Relaxed surfaces of Pd4ZnIn3 (P4/mmm)

Miller indices refer to the conventional cell with roughly a = 3.2 Å, c = 13.2 Å. A slab's termination, or an adsorbate's site, needn't be the most stable one. Unless it was free, the lattice is the bulk crystal's, which may come from another functional.

A (110) slab with C added as an adsorbate (1 C, 24 In, 32 Pd and 8 Zn atoms), relaxed in RPBE with the first 32 atoms held:
65
Lattice="9.2816 0 0 0 13.1264 0 0 0 21.3012" pbc="T T F"
In 0 3.138 5.695
In 4.641 3.138 5.695
In 0 6.563 5.685
In 4.641 6.563 5.685
In 0 9.988 5.695
In 4.641 9.988 5.695
Pd 2.32 4.854 5.991
Pd 6.961 4.854 5.991
Pd 2.32 8.273 5.991
Pd 6.961 8.273 5.991
Zn 0 0 6.055
Zn 4.641 0 6.055
Pd 2.32 1.492 6.062
Pd 6.961 1.492 6.062
Pd 2.32 11.635 6.062
Pd 6.961 11.635 6.062
Zn 2.32 0 8.23
Zn 6.961 0 8.23
In 2.32 3.187 8.2
In 6.961 3.187 8.2
In 2.32 6.563 8.189
In 6.961 6.563 8.189
In 2.32 9.939 8.2
In 6.961 9.939 8.2
Pd 0 1.494 8.344
Pd 4.641 1.494 8.344
Pd 0 4.849 8.288
Pd 4.641 4.849 8.288
Pd 0 8.277 8.288
Pd 4.641 8.277 8.288
Pd 0 11.633 8.344
Pd 4.641 11.633 8.344
Pd 2.329 1.492 10.449
Pd 6.952 1.492 10.449
Pd 2.329 11.634 10.449
Pd 6.952 11.634 10.449
Zn 0 0 10.575
Zn 4.641 0 10.55
In 0 3.171 10.574
In 4.641 3.186 10.583
Pd 2.326 4.878 10.565
Pd 6.955 4.878 10.565
In 4.641 6.563 10.587
Pd 2.326 8.248 10.565
Pd 6.955 8.248 10.565
In 4.641 9.941 10.583
In 0 9.955 10.574
In 0 6.563 10.661
Zn 2.278 0 12.747
Zn 7.003 0 12.747
Pd 0 1.498 12.749
Pd 4.641 1.471 12.73
Pd 0 11.628 12.749
Pd 4.641 11.656 12.73
Pd 4.641 4.83 12.81
Pd 4.641 8.297 12.81
Pd 0 4.558 12.96
Pd 0 8.569 12.96
In 2.368 3.058 13.171
In 6.914 3.058 13.171
C 0 6.563 13.222
In 2.389 6.563 13.198
In 6.892 6.563 13.198
In 2.368 10.068 13.171
In 6.914 10.068 13.171

A (110) slab with CH3 added as an adsorbate (1 C, 3 H, 24 In, 32 Pd and 8 Zn atoms), relaxed in RPBE with the first 32 atoms held:
68
Lattice="9.2816 0 0 0 13.1264 0 0 0 21.3012" pbc="T T F"
In 0 3.138 5.695
In 4.641 3.138 5.695
In 0 6.563 5.685
In 4.641 6.563 5.685
In 0 9.988 5.695
In 4.641 9.988 5.695
Pd 2.32 4.854 5.991
Pd 6.961 4.854 5.991
Pd 2.32 8.273 5.991
Pd 6.961 8.273 5.991
Zn 0 0 6.055
Zn 4.641 0 6.055
Pd 2.32 1.492 6.062
Pd 6.961 1.492 6.062
Pd 2.32 11.635 6.062
Pd 6.961 11.635 6.062
Zn 2.32 0 8.23
Zn 6.961 0 8.23
In 2.32 3.187 8.2
In 6.961 3.187 8.2
In 2.32 6.563 8.189
In 6.961 6.563 8.189
In 2.32 9.939 8.2
In 6.961 9.939 8.2
Pd 0 1.494 8.344
Pd 4.641 1.494 8.344
Pd 0 4.849 8.288
Pd 4.641 4.849 8.288
Pd 0 8.277 8.288
Pd 4.641 8.277 8.288
Pd 0 11.633 8.344
Pd 4.641 11.633 8.344
Pd 6.962 1.454 10.435
Pd 2.321 11.631 10.44
Pd 2.32 1.532 10.543
Pd 6.962 4.924 10.464
Pd 2.32 8.304 10.493
Pd 6.961 8.282 10.52
Pd 6.961 11.603 10.455
Zn 0.007 13.102 10.545
Zn 4.634 13.102 10.544
In 4.686 3.196 10.61
In 9.236 3.196 10.609
In 0.039 6.579 10.574
In 4.602 6.579 10.574
In 0 9.926 10.594
In 4.64 9.925 10.594
Pd 2.32 4.698 10.745
Pd 4.68 1.435 12.681
Pd 9.244 1.436 12.682
Pd 4.641 11.598 12.739
Pd 9.281 11.597 12.739
Zn 2.319 13.087 12.713
Zn 6.961 13.095 12.735
Pd 4.695 4.949 12.769
Pd 9.231 4.946 12.768
Pd 0.001 8.268 12.819
Pd 4.639 8.265 12.819
In 6.961 3.15 13.101
In 2.319 6.583 13.096
In 6.963 6.601 13.127
In 2.321 9.967 13.128
In 6.96 9.97 13.13
In 2.319 3.116 13.218
C 2.338 3.072 15.459
H 2.771 2.118 15.779
H 1.307 3.169 15.818
H 2.952 3.908 15.811

A (104) slab (12 In, 16 Pd and 4 Zn atoms), relaxed in r2SCAN:
32
Lattice="3.1989 0 0 0 18.2067 0 0 0 21.4149" pbc="T T F"
In 1.599 7.988 7.008
In 1.599 3.278 7.054
Pd 0 5.632 7.189
In 1.599 12.632 7.166
Pd 0 10.298 7.328
Pd 0 0.941 7.428
Zn 1.599 16.975 7.484
Pd 0 14.865 7.62
In 1.599 5.708 9.378
In 1.599 10.361 9.52
In 1.599 1.146 9.576
Pd 0 8.047 9.57
Zn 1.599 14.781 9.631
Pd 0 16.987 9.607
Pd 0 12.634 9.719
Pd 0 3.438 9.755
Pd 0 5.776 11.66
Pd 0 14.786 11.696
Pd 0 1.167 11.844
In 1.599 8.068 11.839
Pd 0 10.433 11.808
Zn 1.599 12.639 11.784
In 1.599 17.06 11.895
In 1.599 3.506 12.037
Pd 0 12.556 13.795
Zn 1.599 10.446 13.931
Pd 0 8.273 13.987
Pd 0 17.123 14.087
Pd 0 3.582 14.226
In 1.599 14.789 14.248
In 1.599 1.226 14.407
In 1.599 5.936 14.361

A (104) slab with C added as an adsorbate (1 C, 24 In, 32 Pd and 8 Zn atoms), relaxed in r2SCAN with the first 32 atoms held:
65
Lattice="6.3979 0 0 0 18.2067 0 0 0 21.4149" pbc="T T F"
In 1.599 3.278 5.804
In 4.798 3.278 5.804
In 1.599 7.988 5.758
In 4.798 7.988 5.758
Pd 0 5.632 5.939
Pd 3.199 5.632 5.939
In 1.599 12.632 5.916
In 4.798 12.632 5.916
Pd 0 10.298 6.078
Pd 3.199 10.298 6.078
Pd 0 0.941 6.178
Pd 3.199 0.941 6.178
Zn 1.599 16.975 6.234
Zn 4.798 16.975 6.234
Pd 0 14.865 6.37
Pd 3.199 14.865 6.37
In 1.599 5.708 8.128
In 4.798 5.708 8.128
In 1.599 1.146 8.326
In 4.798 1.146 8.326
Pd 0 8.047 8.32
Pd 3.199 8.047 8.32
In 1.599 10.361 8.27
In 4.798 10.361 8.27
Zn 1.599 14.781 8.381
Zn 4.798 14.781 8.381
Pd 0 16.987 8.357
Pd 3.199 16.987 8.357
Pd 0 3.438 8.505
Pd 3.199 3.438 8.505
Pd 0 12.634 8.469
Pd 3.199 12.634 8.469
Pd 0 5.786 10.434
Pd 3.199 5.782 10.437
Zn 1.587 12.631 10.532
Zn 4.811 12.631 10.532
Pd 0 14.771 10.473
Pd 3.199 14.776 10.453
Pd 0 1.156 10.588
Pd 3.199 1.154 10.592
In 1.601 8.074 10.589
In 4.797 8.074 10.589
Pd 0 10.415 10.609
Pd 3.199 10.442 10.55
In 1.603 17.06 10.641
In 4.795 17.06 10.641
In 1.601 3.488 10.782
In 4.797 3.488 10.783
Pd 3.199 12.64 12.516
Pd 0 12.478 12.572
Pd 3.199 8.05 12.737
Pd 0 8.269 12.77
C 6.397 10.388 12.818
Pd 0.001 17.128 12.84
Pd 3.199 17.089 12.849
Zn 1.946 10.385 12.937
Zn 4.45 10.385 12.938
Pd 0.001 3.494 12.984
Pd 3.199 3.538 12.986
In 1.572 14.795 12.986
In 4.826 14.795 12.986
In 1.565 5.838 13.118
In 4.833 5.838 13.117
In 1.616 1.194 13.166
In 4.784 1.195 13.167

A (104) slab with C added as an adsorbate (1 C, 24 In, 32 Pd and 8 Zn atoms), relaxed in r2SCAN with the first 32 atoms held:
65
Lattice="6.3979 0 0 0 18.2067 0 0 0 21.4149" pbc="T T F"
In 1.599 3.278 5.804
In 4.798 3.278 5.804
In 1.599 7.988 5.758
In 4.798 7.988 5.758
Pd 0 5.632 5.939
Pd 3.199 5.632 5.939
In 1.599 12.632 5.916
In 4.798 12.632 5.916
Pd 0 10.298 6.078
Pd 3.199 10.298 6.078
Pd 0 0.941 6.178
Pd 3.199 0.941 6.178
Zn 1.599 16.975 6.234
Zn 4.798 16.975 6.234
Pd 0 14.865 6.37
Pd 3.199 14.865 6.37
In 1.599 5.708 8.128
In 4.798 5.708 8.128
In 1.599 1.146 8.326
In 4.798 1.146 8.326
Pd 0 8.047 8.32
Pd 3.199 8.047 8.32
In 1.599 10.361 8.27
In 4.798 10.361 8.27
Zn 1.599 14.781 8.381
Zn 4.798 14.781 8.381
Pd 0 16.987 8.357
Pd 3.199 16.987 8.357
Pd 0 3.438 8.505
Pd 3.199 3.438 8.505
Pd 0 12.634 8.469
Pd 3.199 12.634 8.469
Pd 0.011 5.811 10.423
Pd 3.188 5.811 10.423
Zn 4.798 12.659 10.455
Pd 0.005 14.79 10.469
Pd 3.194 14.79 10.469
Pd 0.002 1.162 10.604
Pd 3.197 1.162 10.604
In 1.599 8.125 10.578
In 4.798 8.1 10.58
Pd 0.004 10.494 10.581
Pd 3.195 10.494 10.581
Zn 1.599 12.668 10.593
In 1.599 17.07 10.644
In 4.798 17.074 10.656
In 1.599 3.521 10.779
In 4.798 3.527 10.774
Pd 3.439 12.657 12.606
Pd 6.158 12.657 12.606
Pd 0.01 8.269 12.731
Pd 3.189 8.269 12.731
Zn 4.798 10.383 12.692
Zn 1.599 10.413 12.767
Pd 0.017 17.237 12.868
Pd 3.182 17.237 12.868
Pd 3.211 3.65 12.973
Pd 6.386 3.65 12.973
In 1.599 5.958 13.103
In 4.798 5.98 13.142
C 1.599 12.479 13.109
In 1.599 14.928 13.086
In 4.798 14.996 13.096
In 1.599 1.338 13.162
In 4.798 1.305 13.159

A (104) slab (24 In, 32 Pd and 8 Zn atoms), relaxed in r2SCAN with the first 32 atoms held:
64
Lattice="6.3979 0 0 0 18.2067 0 0 0 21.4149" pbc="T T F"
In 1.599 3.278 5.804
In 4.798 3.278 5.804
In 1.599 7.988 5.758
In 4.798 7.988 5.758
Pd 0 5.632 5.939
Pd 3.199 5.632 5.939
In 1.599 12.632 5.916
In 4.798 12.632 5.916
Pd 0 10.298 6.078
Pd 3.199 10.298 6.078
Pd 0 0.941 6.178
Pd 3.199 0.941 6.178
Zn 1.599 16.975 6.234
Zn 4.798 16.975 6.234
Pd 0 14.865 6.37
Pd 3.199 14.865 6.37
In 1.599 5.708 8.128
In 4.798 5.708 8.128
In 1.599 1.146 8.326
In 4.798 1.146 8.326
Pd 0 8.047 8.32
Pd 3.199 8.047 8.32
In 1.599 10.361 8.27
In 4.798 10.361 8.27
Zn 1.599 14.781 8.381
Zn 4.798 14.781 8.381
Pd 0 16.987 8.357
Pd 3.199 16.987 8.357
Pd 0 3.438 8.505
Pd 3.199 3.438 8.505
Pd 0 12.634 8.469
Pd 3.199 12.634 8.469
Pd 0 5.773 10.414
Pd 3.199 5.773 10.418
Zn 1.598 12.647 10.542
Zn 4.8 12.647 10.542
Pd 0 14.795 10.452
Pd 3.199 14.795 10.453
Pd 0 1.174 10.59
Pd 3.199 1.176 10.591
In 1.598 8.063 10.585
In 4.8 8.064 10.585
Pd 0 10.438 10.569
Pd 3.199 10.438 10.561
In 1.6 17.074 10.648
In 4.798 17.074 10.648
In 1.599 3.507 10.793
In 4.799 3.507 10.793
Pd 3.199 12.571 12.546
Pd 0 12.564 12.553
Pd 0 8.29 12.739
Pd 3.199 8.277 12.731
Zn 1.603 10.457 12.686
Zn 4.793 10.457 12.688
Pd 0.001 17.136 12.84
Pd 3.199 17.137 12.841
Pd 0.001 3.594 12.988
Pd 3.199 3.593 12.987
In 1.599 14.802 13.02
In 4.799 14.802 13.021
In 1.599 5.945 13.148
In 4.8 5.945 13.146
In 1.6 1.242 13.168
In 4.799 1.242 13.169

A (104) slab with CH3 added as an adsorbate (1 C, 3 H, 24 In, 32 Pd and 8 Zn atoms), relaxed in r2SCAN with the first 32 atoms held:
68
Lattice="6.3979 0 0 0 18.2067 0 0 0 21.4149" pbc="T T F"
In 1.599 3.278 5.804
In 4.798 3.278 5.804
In 1.599 7.988 5.758
In 4.798 7.988 5.758
Pd 0 5.632 5.939
Pd 3.199 5.632 5.939
In 1.599 12.632 5.916
In 4.798 12.632 5.916
Pd 0 10.298 6.078
Pd 3.199 10.298 6.078
Pd 0 0.941 6.178
Pd 3.199 0.941 6.178
Zn 1.599 16.975 6.234
Zn 4.798 16.975 6.234
Pd 0 14.865 6.37
Pd 3.199 14.865 6.37
In 1.599 5.708 8.128
In 4.798 5.708 8.128
In 1.599 1.146 8.326
In 4.798 1.146 8.326
Pd 0 8.047 8.32
Pd 3.199 8.047 8.32
In 1.599 10.361 8.27
In 4.798 10.361 8.27
Zn 1.599 14.781 8.381
Zn 4.798 14.781 8.381
Pd 0 16.987 8.357
Pd 3.199 16.987 8.357
Pd 0 3.438 8.505
Pd 3.199 3.438 8.505
Pd 0 12.634 8.469
Pd 3.199 12.634 8.469
Pd 3.209 5.813 10.405
Pd 6.387 5.813 10.405
Pd 3.21 14.793 10.446
Pd 6.387 14.793 10.445
Zn 4.798 12.647 10.541
Zn 1.6 12.66 10.537
In 1.599 8.086 10.59
In 4.798 8.101 10.59
Pd 0.004 10.453 10.561
Pd 3.195 10.453 10.561
In 1.599 17.061 10.643
In 4.798 17.094 10.598
Pd 0.054 1.204 10.696
Pd 3.143 1.204 10.694
In 4.798 3.525 10.72
In 1.599 3.557 10.787
Pd 0.003 12.573 12.549
Pd 3.195 12.573 12.55
Pd 0.001 8.32 12.746
Pd 3.197 8.32 12.746
Zn 1.599 10.479 12.691
Zn 4.798 10.479 12.693
Pd 3.239 17.09 12.789
Pd 6.357 17.089 12.788
Pd 3.253 3.685 12.906
Pd 6.343 3.688 12.905
In 1.599 14.8 13.024
In 4.798 14.78 13.033
In 4.797 1.262 13.054
In 1.599 5.984 13.149
In 1.602 1.251 13.233
In 4.798 6.018 13.162
C 1.554 1.228 15.44
H 0.761 0.554 15.757
H 2.516 0.872 15.802
H 1.364 2.239 15.793
